Relaxed surfaces of N3Ti4Hg2 (P-3m1)

Miller indices refer to the conventional cell with roughly a = 3.0 Å, c = 14.5 Å. A slab's termination, or an adsorbate's site, needn't be the most stable one. Unless it was free, the lattice is the bulk crystal's, which may come from another functional.

A (01-13) slab (10 Hg, 15 N and 20 Ti atoms), relaxed in r2SCAN:
45
Lattice="3.0487 0 0 -1.5244 16.3362 0 0 0 25.1499" pbc="T T F"
Hg 1.524 6.992 7.132
Ti 0 9.542 7.564
Hg 0 4.04 7.739
N 1.524 10.814 7.657
Ti 0 12.292 8.085
N 1.524 13.738 8.097
N 0 0.312 8.304
Ti 0 15.15 8.391
Ti 1.524 1.639 8.499
Ti 1.524 10.589 9.792
Hg 0 8.046 9.926
N 0 12.014 10.08
Hg 1.524 5.448 10.232
Ti 1.524 13.483 10.264
N 0 15.007 10.353
Ti 0 0.23 10.482
N 1.524 1.683 10.56
Ti 0 3.056 10.718
Ti 0 11.939 12.103
Hg 1.524 9.484 12.438
N 1.524 13.306 12.382
Ti 0 14.814 12.472
N 0 0 12.575
Ti 1.524 1.522 12.678
Hg 0 6.852 12.712
N 0 3.03 12.768
Ti 1.524 4.397 13.047
Ti 1.524 13.28 14.432
N 0 14.653 14.59
Ti 1.524 16.107 14.668
N 1.524 1.329 14.797
Ti 0 2.853 14.886
Hg 0 10.889 14.918
N 1.524 4.322 15.07
Hg 1.524 8.29 15.223
Ti 0 5.747 15.358
Ti 0 14.697 16.651
Ti 1.524 1.186 16.759
N 1.524 16.024 16.846
N 0 2.598 17.053
Ti 1.524 4.045 17.065
Hg 1.524 12.297 17.411
N 0 5.522 17.493
Ti 1.524 6.794 17.586
Hg 0 9.344 18.017

A (0001) slab (2 Hg, 3 N and 4 Ti atoms), relaxed in r2SCAN:
9
Lattice="3.0487 0 0 -1.5244 2.6403 0 0 0 26.3899" pbc="T T F"
Hg 1.524 0.88 7.318
Ti 0 0 9.668
N 0 1.76 10.749
Ti 1.524 0.88 11.964
N 0 0 13.195
Ti 0 1.76 14.426
N 1.524 0.88 15.641
Ti 0 0 16.722
Hg 0 1.76 19.072

A (01-11) slab (8 Hg, 12 N and 16 Ti atoms), relaxed in r2SCAN with the first 16 atoms held:
36
Lattice="3.0487 0 0 -1.5244 14.5293 0 0 0 27.2881" pbc="T T F"
Ti 0 4.412 11.708
Ti 0 14.117 11.704
Hg 1.524 6.867 12.149
N 0 0.96 12.346
Hg 0 9.581 12.543
Ti 1.524 2.331 12.987
Ti 1.524 12.036 12.984
N 0 3.682 13.633
N 0 13.246 13.655
Ti 0 0.068 14.301
Ti 1.524 4.892 14.304
Hg 0 7.347 14.746
N 1.524 1.439 14.942
Hg 1.524 10.061 15.139
Ti 0 2.811 15.584
Ti 0 12.516 15.58
Hg 0 9.33 6.671
Ti 1.524 11.296 7.996
N 0 12.483 8.453
Ti 1.524 13.741 9.306
N 1.524 0.585 9.792
Hg 1.524 9.009 9.763
Ti 0 11.55 10.381
Ti 0 1.814 10.556
N 1.524 3.242 11.022
N 1.524 12.783 11.094
N 1.524 4.145 16.194
N 1.524 13.686 16.266
Ti 1.524 0.585 16.732
Ti 0 5.378 16.907
N 0 1.814 17.496
Hg 1.524 7.919 17.525
Ti 1.524 3.187 17.982
N 0 4.445 18.836
Ti 1.524 5.632 19.292
Hg 0 7.598 20.617
